Relaxed structures from a DFT study of WOCl4 adsorbed on bare Ru(0001)

They can include metastable forms and reference structures, such as a clean host or a free molecule. Learned potentials proposed many of the starting structures, and made any amorphous part.

A slab (Cl4ORu64W), relaxed in r2SCAN+rVV10 with the first 32 atoms held:
70
Lattice="10.788 0 0 -5.394 9.3427 0 0 0 27" pbc="T T F"
Ru 0 1.557 5
Ru 2.697 1.557 5
Ru 5.394 1.557 5
Ru 8.091 1.557 5
Ru -1.349 3.893 5
Ru 1.349 3.893 5
Ru 4.045 3.893 5
Ru 6.743 3.893 5
Ru -2.697 6.229 5
Ru 0 6.229 5
Ru 2.697 6.229 5
Ru 5.394 6.229 5
Ru -4.045 8.564 5
Ru -1.349 8.564 5
Ru 1.349 8.564 5
Ru 4.045 8.564 5
Ru 1.349 0.779 7.126
Ru 4.045 0.779 7.126
Ru 6.743 0.779 7.126
Ru 9.44 0.779 7.126
Ru 0 3.114 7.126
Ru 2.697 3.114 7.126
Ru 5.394 3.114 7.126
Ru 8.091 3.114 7.126
Ru -1.349 5.45 7.126
Ru 1.349 5.45 7.126
Ru 4.045 5.45 7.126
Ru 6.743 5.45 7.126
Ru -2.697 7.786 7.126
Ru 0 7.786 7.126
Ru 2.697 7.786 7.126
Ru 5.394 7.786 7.126
Ru 0.009 1.539 9.234
Ru 5.403 1.556 9.247
Ru 8.098 1.55 9.244
Ru -2.697 6.225 9.241
Ru 0.009 6.223 9.236
Ru 2.703 6.228 9.209
Ru 5.412 6.223 9.249
Ru 4.048 8.565 9.249
Ru 2.7 1.557 9.257
Ru -1.342 3.891 9.254
Ru 1.359 3.888 9.254
Ru 4.044 3.88 9.26
Ru 6.749 3.884 9.252
Ru -4.026 8.569 9.259
Ru -1.337 8.558 9.255
Ru 1.346 8.555 9.256
Ru 1.357 0.754 11.288
Ru 4.052 0.755 11.287
Ru 6.734 0.791 11.295
Ru 9.425 0.783 11.278
Ru -0.042 3.043 11.309
Ru 5.428 3.104 11.287
Ru 8.059 3.091 11.287
Ru 6.754 5.423 11.277
Ru -1.377 5.47 11.346
Ru 1.356 5.482 11.347
Ru 4.06 5.474 11.287
Ru -2.692 7.808 11.283
Ru 0.017 7.81 11.297
Ru 2.703 7.777 11.316
Ru 5.399 7.789 11.299
Ru 2.733 3.094 11.364
Cl 4.11 7.056 13.23
O -0.082 3.093 13.365
W 0.792 4.636 13.523
Cl 2.846 3.381 13.784
Cl -1.325 5.779 13.761
Cl 1.494 5.904 15.306

A slab (Cl4ORu64W), relaxed in r2SCAN+rVV10 with the first 32 atoms held:
70
Lattice="10.788 0 0 -5.394 9.3427 0 0 0 27" pbc="T T F"
Ru 0 1.557 5
Ru 2.697 1.557 5
Ru 5.394 1.557 5
Ru 8.091 1.557 5
Ru -1.349 3.893 5
Ru 1.349 3.893 5
Ru 4.045 3.893 5
Ru 6.743 3.893 5
Ru -2.697 6.229 5
Ru 0 6.229 5
Ru 2.697 6.229 5
Ru 5.394 6.229 5
Ru -4.045 8.564 5
Ru -1.349 8.564 5
Ru 1.349 8.564 5
Ru 4.045 8.564 5
Ru 1.349 0.779 7.126
Ru 4.045 0.779 7.126
Ru 6.743 0.779 7.126
Ru 9.44 0.779 7.126
Ru 0 3.114 7.126
Ru 2.697 3.114 7.126
Ru 5.394 3.114 7.126
Ru 8.091 3.114 7.126
Ru -1.349 5.45 7.126
Ru 1.349 5.45 7.126
Ru 4.045 5.45 7.126
Ru 6.743 5.45 7.126
Ru -2.697 7.786 7.126
Ru 0 7.786 7.126
Ru 2.697 7.786 7.126
Ru 5.394 7.786 7.126
Ru 8.1 1.552 9.237
Ru 1.369 3.895 9.233
Ru 6.746 3.895 9.241
Ru 0.01 6.226 9.244
Ru 2.698 6.226 9.249
Ru 5.408 6.215 9.249
Ru -1.342 8.557 9.247
Ru 4.049 8.559 9.208
Ru 0.01 1.55 9.255
Ru 2.699 1.555 9.257
Ru 5.406 1.551 9.255
Ru -1.344 3.888 9.254
Ru 4.051 3.874 9.259
Ru -2.686 6.228 9.252
Ru -4.035 8.572 9.26
Ru 1.355 8.571 9.256
Ru 4.069 0.785 11.287
Ru 6.73 0.752 11.297
Ru 9.416 0.757 11.347
Ru 2.723 3.12 11.288
Ru 5.378 3.1 11.283
Ru 8.06 3.13 11.347
Ru 0.042 3.187 11.309
Ru 4.045 5.445 11.299
Ru -1.344 5.49 11.287
Ru 1.338 5.461 11.278
Ru 6.772 5.454 11.277
Ru -2.671 7.762 11.287
Ru -0.015 7.787 11.295
Ru 2.708 7.786 11.316
Ru 5.381 7.762 11.287
Ru 1.384 0.759 11.363
Cl 4.035 6.928 13.23
O -0.02 3.2 13.364
W -0.923 1.674 13.524
Cl 1.192 0.524 13.784
Cl 7.817 2.935 13.763
Cl 9.118 0.429 15.305

A slab (Cl4ORu64W), relaxed in r2SCAN+rVV10 with the first 32 atoms held:
70
Lattice="10.788 0 0 -5.394 9.3427 0 0 0 27" pbc="T T F"
Ru 0 1.557 5
Ru 2.697 1.557 5
Ru 5.394 1.557 5
Ru 8.091 1.557 5
Ru -1.349 3.893 5
Ru 1.349 3.893 5
Ru 4.045 3.893 5
Ru 6.743 3.893 5
Ru -2.697 6.229 5
Ru 0 6.229 5
Ru 2.697 6.229 5
Ru 5.394 6.229 5
Ru -4.045 8.564 5
Ru -1.349 8.564 5
Ru 1.349 8.564 5
Ru 4.045 8.564 5
Ru 1.349 0.779 7.126
Ru 4.045 0.779 7.126
Ru 6.743 0.779 7.126
Ru 9.44 0.779 7.126
Ru 0 3.114 7.126
Ru 2.697 3.114 7.126
Ru 5.394 3.114 7.126
Ru 8.091 3.114 7.126
Ru -1.349 5.45 7.126
Ru 1.349 5.45 7.126
Ru 4.045 5.45 7.126
Ru 6.743 5.45 7.126
Ru -2.697 7.786 7.126
Ru 0 7.786 7.126
Ru 2.697 7.786 7.126
Ru 5.394 7.786 7.126
Ru 2.717 1.559 9.234
Ru 8.094 1.56 9.241
Ru 1.358 3.89 9.244
Ru 4.047 3.891 9.249
Ru 6.756 3.88 9.249
Ru 0.006 6.221 9.247
Ru 5.398 6.224 9.208
Ru 4.055 8.559 9.236
Ru 5.4 1.538 9.259
Ru 0.005 1.553 9.255
Ru -1.337 3.892 9.252
Ru -2.686 6.237 9.26
Ru 2.704 6.236 9.256
Ru -4.036 8.557 9.254
Ru -1.346 8.562 9.257
Ru 1.36 8.558 9.255
Ru 4.071 0.784 11.288
Ru 6.726 0.764 11.283
Ru 9.408 0.794 11.347
Ru 1.389 0.851 11.309
Ru 2.687 3.125 11.278
Ru 5.394 3.109 11.299
Ru 8.121 3.118 11.277
Ru 0.004 3.154 11.287
Ru -1.323 5.426 11.287
Ru 6.729 5.426 11.287
Ru 1.334 5.451 11.295
Ru 4.057 5.451 11.316
Ru 0.024 7.792 11.287
Ru 2.684 7.759 11.297
Ru 5.371 7.765 11.346
Ru -2.662 7.765 11.363
Cl 5.384 4.592 13.23
O 1.328 0.862 13.365
W -4.968 8.678 13.523
Cl 9.164 0.595 13.762
Cl -2.852 7.529 13.783
Cl 5.075 7.433 15.304

A slab (Cl4ORu64W), relaxed in r2SCAN+rVV10 with the first 32 atoms held:
70
Lattice="10.788 0 0 -5.394 9.3427 0 0 0 27" pbc="T T F"
Ru 0 1.557 5
Ru 2.697 1.557 5
Ru 5.394 1.557 5
Ru 8.091 1.557 5
Ru -1.349 3.893 5
Ru 1.349 3.893 5
Ru 4.045 3.893 5
Ru 6.743 3.893 5
Ru -2.697 6.229 5
Ru 0 6.229 5
Ru 2.697 6.229 5
Ru 5.394 6.229 5
Ru -4.045 8.564 5
Ru -1.349 8.564 5
Ru 1.349 8.564 5
Ru 4.045 8.564 5
Ru 1.349 0.779 7.126
Ru 4.045 0.779 7.126
Ru 6.743 0.779 7.126
Ru 9.44 0.779 7.126
Ru 0 3.114 7.126
Ru 2.697 3.114 7.126
Ru 5.394 3.114 7.126
Ru 8.091 3.114 7.126
Ru -1.349 5.45 7.126
Ru 1.349 5.45 7.126
Ru 4.045 5.45 7.126
Ru 6.743 5.45 7.126
Ru -2.697 7.786 7.126
Ru 0 7.786 7.126
Ru 2.697 7.786 7.126
Ru 5.394 7.786 7.126
Ru 2.718 1.561 9.23
Ru 5.405 1.56 9.25
Ru -1.338 3.898 9.233
Ru 4.062 3.897 9.242
Ru 0.007 6.216 9.245
Ru 2.695 6.219 9.246
Ru -4.038 8.539 9.208
Ru -1.342 8.566 9.247
Ru 1.35 8.56 9.242
Ru 4.053 8.561 9.226
Ru -0.002 1.565 9.264
Ru 8.107 1.556 9.252
Ru 1.353 3.882 9.272
Ru 6.756 3.888 9.265
Ru -2.684 6.226 9.275
Ru 5.405 6.226 9.252
Ru 4.075 0.741 11.311
Ru 9.415 0.739 11.322
Ru 1.329 0.789 11.264
Ru 6.731 0.802 11.276
Ru 5.433 3.133 11.284
Ru 8.07 3.127 11.291
Ru 2.749 3.157 11.334
Ru 4.062 5.437 11.277
Ru 6.745 5.429 11.294
Ru -1.351 5.461 11.29
Ru 1.351 5.48 11.285
Ru -2.679 7.805 11.31
Ru 0.016 7.756 11.278
Ru 2.684 7.771 11.311
Ru 5.387 7.794 11.308
Ru -0.003 3.124 11.44
Cl 3.975 8.48 13.233
Cl 3.197 0.03 13.495
W 1.397 1.866 13.496
O 2.712 3.029 13.451
Cl -0.372 3.409 13.809
Cl 0.694 0.74 15.375

A slab (Cl4ORu64W), relaxed in r2SCAN+rVV10 with the first 32 atoms held:
70
Lattice="10.788 0 0 -5.394 9.3427 0 0 0 27" pbc="T T F"
Ru 0 1.557 5
Ru 2.697 1.557 5
Ru 5.394 1.557 5
Ru 8.091 1.557 5
Ru -1.349 3.893 5
Ru 1.349 3.893 5
Ru 4.045 3.893 5
Ru 6.743 3.893 5
Ru -2.697 6.229 5
Ru 0 6.229 5
Ru 2.697 6.229 5
Ru 5.394 6.229 5
Ru -4.045 8.564 5
Ru -1.349 8.564 5
Ru 1.349 8.564 5
Ru 4.045 8.564 5
Ru 1.349 0.779 7.126
Ru 4.045 0.779 7.126
Ru 6.743 0.779 7.126
Ru 9.44 0.779 7.126
Ru 0 3.114 7.126
Ru 2.697 3.114 7.126
Ru 5.394 3.114 7.126
Ru 8.091 3.114 7.126
Ru -1.349 5.45 7.126
Ru 1.349 5.45 7.126
Ru 4.045 5.45 7.126
Ru 6.743 5.45 7.126
Ru -2.697 7.786 7.126
Ru 0 7.786 7.126
Ru 2.697 7.786 7.126
Ru 5.394 7.786 7.126
Ru 0.017 1.561 9.247
Ru -1.346 3.885 9.234
Ru 1.36 3.892 9.235
Ru 4.061 3.891 9.243
Ru -4.045 8.565 9.202
Ru 1.363 8.559 9.246
Ru 4.043 8.555 9.245
Ru 2.709 1.554 9.254
Ru 5.401 1.552 9.256
Ru 8.095 1.552 9.257
Ru 6.754 3.901 9.253
Ru -2.683 6.237 9.269
Ru 0.01 6.228 9.257
Ru 2.711 6.221 9.251
Ru 5.416 6.225 9.276
Ru -1.353 8.548 9.254
Ru 1.361 0.791 11.294
Ru 4.057 0.796 11.286
Ru 6.766 0.79 11.282
Ru 9.418 0.796 11.273
Ru 0.01 3.087 11.269
Ru 2.711 3.132 11.289
Ru 5.395 3.081 11.287
Ru 8.1 3.058 11.282
Ru -1.263 5.372 11.321
Ru 1.393 5.435 11.282
Ru 4.024 5.448 11.289
Ru 0.021 7.798 11.33
Ru 2.715 7.771 11.283
Ru 5.363 7.802 11.302
Ru 6.723 5.407 11.418
Ru -2.706 7.822 11.413
Cl -4.19 8.711 13.278
O -1.252 5.072 13.402
W -2.333 6.447 13.533
Cl -0.37 7.956 13.702
Cl 6.424 5.261 13.798
Cl -2.554 7.063 15.765

A slab (Cl4ORu64W), relaxed in r2SCAN+rVV10 with the first 32 atoms held:
70
Lattice="10.788 0 0 -5.394 9.3427 0 0 0 27" pbc="T T F"
Ru 0 1.557 5
Ru 2.697 1.557 5
Ru 5.394 1.557 5
Ru 8.091 1.557 5
Ru -1.349 3.893 5
Ru 1.349 3.893 5
Ru 4.045 3.893 5
Ru 6.743 3.893 5
Ru -2.697 6.229 5
Ru 0 6.229 5
Ru 2.697 6.229 5
Ru 5.394 6.229 5
Ru -4.045 8.564 5
Ru -1.349 8.564 5
Ru 1.349 8.564 5
Ru 4.045 8.564 5
Ru 1.349 0.779 7.126
Ru 4.045 0.779 7.126
Ru 6.743 0.779 7.126
Ru 9.44 0.779 7.126
Ru 0 3.114 7.126
Ru 2.697 3.114 7.126
Ru 5.394 3.114 7.126
Ru 8.091 3.114 7.126
Ru -1.349 5.45 7.126
Ru 1.349 5.45 7.126
Ru 4.045 5.45 7.126
Ru 6.743 5.45 7.126
Ru -2.697 7.786 7.126
Ru 0 7.786 7.126
Ru 2.697 7.786 7.126
Ru 5.394 7.786 7.126
Ru 0.017 1.544 9.243
Ru 5.397 1.554 9.235
Ru 8.086 1.555 9.246
Ru -1.344 3.88 9.198
Ru 4.048 3.893 9.24
Ru -4.038 8.566 9.245
Ru 1.361 8.56 9.232
Ru 2.705 1.559 9.252
Ru 1.348 3.901 9.275
Ru 6.748 3.892 9.251
Ru -2.668 6.22 9.257
Ru -0.007 6.223 9.269
Ru 2.692 6.225 9.257
Ru 5.404 6.224 9.256
Ru -1.344 8.562 9.257
Ru 4.055 8.555 9.257
Ru 9.444 0.74 11.272
Ru 1.353 0.795 11.283
Ru 4.044 0.824 11.284
Ru 6.762 0.799 11.269
Ru 0 3.073 11.297
Ru 2.713 3.091 11.288
Ru 5.381 3.116 11.286
Ru 8.077 3.109 11.295
Ru 6.728 5.44 11.286
Ru 4.072 5.457 11.284
Ru -2.713 7.792 11.332
Ru 2.741 7.817 11.283
Ru 5.38 7.79 11.284
Ru 0.035 7.898 11.323
Ru -1.372 5.411 11.427
Ru 1.396 5.45 11.407
Cl -1.391 3.653 13.276
O 0.245 8.059 13.398
W -0.423 6.441 13.54
Cl -2.691 7.417 13.713
Cl 1.631 5.282 13.796
Cl -0.854 5.899 15.76

A slab (Cl4ORu64W), relaxed in r2SCAN+rVV10 with the first 32 atoms held:
70
Lattice="10.788 0 0 -5.394 9.3427 0 0 0 27" pbc="T T F"
Ru 0 1.557 5
Ru 2.697 1.557 5
Ru 5.394 1.557 5
Ru 8.091 1.557 5
Ru -1.349 3.893 5
Ru 1.349 3.893 5
Ru 4.045 3.893 5
Ru 6.743 3.893 5
Ru -2.697 6.229 5
Ru 0 6.229 5
Ru 2.697 6.229 5
Ru 5.394 6.229 5
Ru -4.045 8.564 5
Ru -1.349 8.564 5
Ru 1.349 8.564 5
Ru 4.045 8.564 5
Ru 1.349 0.779 7.126
Ru 4.045 0.779 7.126
Ru 6.743 0.779 7.126
Ru 9.44 0.779 7.126
Ru 0 3.114 7.126
Ru 2.697 3.114 7.126
Ru 5.394 3.114 7.126
Ru 8.091 3.114 7.126
Ru -1.349 5.45 7.126
Ru 1.349 5.45 7.126
Ru 4.045 5.45 7.126
Ru 6.743 5.45 7.126
Ru -2.697 7.786 7.126
Ru 0 7.786 7.126
Ru 2.697 7.786 7.126
Ru 5.394 7.786 7.126
Ru 0.001 1.562 9.24
Ru 2.691 1.563 9.223
Ru 5.404 1.559 9.208
Ru 8.099 1.562 9.24
Ru -0.001 6.226 9.245
Ru 2.71 6.223 9.245
Ru -1.343 8.558 9.245
Ru -1.342 3.893 9.262
Ru 1.359 3.892 9.255
Ru 4.052 3.891 9.263
Ru 6.744 3.896 9.267
Ru -2.693 6.237 9.251
Ru 5.403 6.221 9.25
Ru -4.02 8.559 9.267
Ru 1.362 8.556 9.259
Ru 4.049 8.556 9.251
Ru 1.321 0.804 11.314
Ru 4.02 0.817 11.27
Ru 6.745 0.807 11.287
Ru 9.45 0.782 11.288
Ru 2.699 3.123 11.293
Ru 5.377 3.068 11.334
Ru 8.119 3.148 11.278
Ru 0.014 3.157 11.29
Ru -1.341 5.41 11.292
Ru 1.358 5.43 11.285
Ru 4.039 5.449 11.294
Ru 6.748 5.43 11.291
Ru 2.706 7.742 11.282
Ru 0.066 7.752 11.33
Ru 5.375 7.794 11.306
Ru -2.715 7.749 11.444
Cl 10.695 0.06 13.227
O 0.096 7.973 13.431
Cl 6.002 1.617 13.484
W -1.288 9.068 13.453
Cl -2.88 7.365 13.824
Cl 3.245 0.991 15.156

A slab (Cl4ORu64W), relaxed in rev-vdW-DF2 with the first 32 atoms held:
70
Lattice="10.8452 0 0 -5.4226 9.3922 0 0 0 27.1431" pbc="T T F"
Ru 0 1.565 5.026
Ru 2.711 1.565 5.026
Ru 5.423 1.565 5.026
Ru 8.134 1.565 5.026
Ru -1.356 3.914 5.026
Ru 1.356 3.914 5.026
Ru 4.066 3.914 5.026
Ru 6.779 3.914 5.026
Ru -2.711 6.262 5.026
Ru 0 6.262 5.026
Ru 2.711 6.262 5.026
Ru 5.423 6.262 5.026
Ru -4.066 8.609 5.026
Ru -1.356 8.609 5.026
Ru 1.356 8.609 5.026
Ru 4.066 8.609 5.026
Ru 1.356 0.783 7.164
Ru 4.066 0.783 7.164
Ru 6.779 0.783 7.164
Ru 9.49 0.783 7.164
Ru 0 3.131 7.164
Ru 2.711 3.131 7.164
Ru 5.423 3.131 7.164
Ru 8.134 3.131 7.164
Ru -1.356 5.479 7.164
Ru 1.356 5.479 7.164
Ru 4.066 5.479 7.164
Ru 6.779 5.479 7.164
Ru -2.711 7.827 7.164
Ru 0 7.827 7.164
Ru 2.711 7.827 7.164
Ru 5.423 7.827 7.164
Ru 0.001 1.57 9.288
Ru 2.703 1.571 9.27
Ru 5.431 1.566 9.26
Ru 8.14 1.57 9.289
Ru -1.351 3.914 9.307
Ru 1.366 3.913 9.301
Ru 4.072 3.911 9.311
Ru 6.78 3.916 9.313
Ru -2.708 6.271 9.3
Ru 0 6.258 9.292
Ru 2.723 6.258 9.292
Ru 5.431 6.255 9.298
Ru -4.043 8.604 9.314
Ru -1.351 8.603 9.294
Ru 1.368 8.603 9.307
Ru 4.07 8.601 9.298
Ru 4.038 0.822 11.333
Ru 8.162 3.164 11.339
Ru 1.365 5.459 11.346
Ru 2.721 7.781 11.343
Ru 1.331 0.81 11.373
Ru 6.781 0.809 11.351
Ru 9.497 0.788 11.35
Ru 2.713 3.138 11.354
Ru 5.404 3.09 11.392
Ru 0.012 3.175 11.35
Ru -1.349 5.439 11.353
Ru 4.062 5.48 11.355
Ru 6.781 5.457 11.352
Ru 0.066 7.79 11.393
Ru 5.403 7.831 11.367
Ru -2.727 7.791 11.498
Cl 10.757 0.061 13.282
O 0.102 7.994 13.493
W -1.267 9.13 13.531
Cl 6.06 1.589 13.561
Cl -2.895 7.449 13.892
Cl 3.302 1.018 15.239

A slab (Cl4ORu64W), relaxed in vdW-DF2 with the first 32 atoms held:
70
Lattice="11.1785 0 0 -5.5893 9.6809 0 0 0 27.9774" pbc="T T F"
Ru 0 1.613 5.181
Ru 2.795 1.613 5.181
Ru 5.589 1.613 5.181
Ru 8.384 1.613 5.181
Ru -1.398 4.034 5.181
Ru 1.398 4.034 5.181
Ru 4.191 4.034 5.181
Ru 6.987 4.034 5.181
Ru -2.795 6.455 5.181
Ru 0 6.455 5.181
Ru 2.795 6.455 5.181
Ru 5.589 6.455 5.181
Ru -4.191 8.874 5.181
Ru -1.398 8.874 5.181
Ru 1.398 8.874 5.181
Ru 4.191 8.874 5.181
Ru 1.398 0.807 7.384
Ru 4.191 0.807 7.384
Ru 6.987 0.807 7.384
Ru 9.782 0.807 7.384
Ru 0 3.227 7.384
Ru 2.795 3.227 7.384
Ru 5.589 3.227 7.384
Ru 8.384 3.227 7.384
Ru -1.398 5.647 7.384
Ru 1.398 5.647 7.384
Ru 4.191 5.647 7.384
Ru 6.987 5.647 7.384
Ru -2.795 8.068 7.384
Ru 0 8.068 7.384
Ru 2.795 8.068 7.384
Ru 5.589 8.068 7.384
Ru 0.001 1.616 9.574
Ru 2.8 1.612 9.556
Ru 5.587 1.601 9.575
Ru 8.388 1.618 9.578
Ru -1.394 4.034 9.588
Ru 1.413 4.03 9.584
Ru 4.197 4.021 9.592
Ru 6.994 4.033 9.587
Ru 0.007 6.439 9.565
Ru 5.599 6.447 9.585
Ru -2.793 6.455 9.586
Ru 2.804 6.452 9.568
Ru -4.17 8.867 9.59
Ru -1.393 8.875 9.601
Ru 1.404 8.879 9.589
Ru 4.192 8.865 9.578
Ru 1.394 0.838 11.694
Ru 7.021 0.844 11.732
Ru 9.794 0.814 11.685
Ru 2.817 3.231 11.706
Ru 5.566 3.248 11.7
Ru 0.012 3.27 11.687
Ru 8.409 3.264 11.685
Ru -1.39 5.611 11.688
Ru 1.418 5.617 11.686
Ru 4.19 5.641 11.698
Ru 6.983 5.615 11.693
Ru 0.061 7.999 11.711
Ru 2.805 8.014 11.679
Ru 5.568 8.069 11.703
Ru 4.17 0.849 11.834
Ru -2.817 8.015 11.776
Cl 11.04 0.079 13.731
O 0.125 8.134 13.824
W -0.868 9.64 14.049
Cl 6.875 1.213 14.267
Cl -2.82 8.153 14.339
Cl 3.906 1.28 15.807
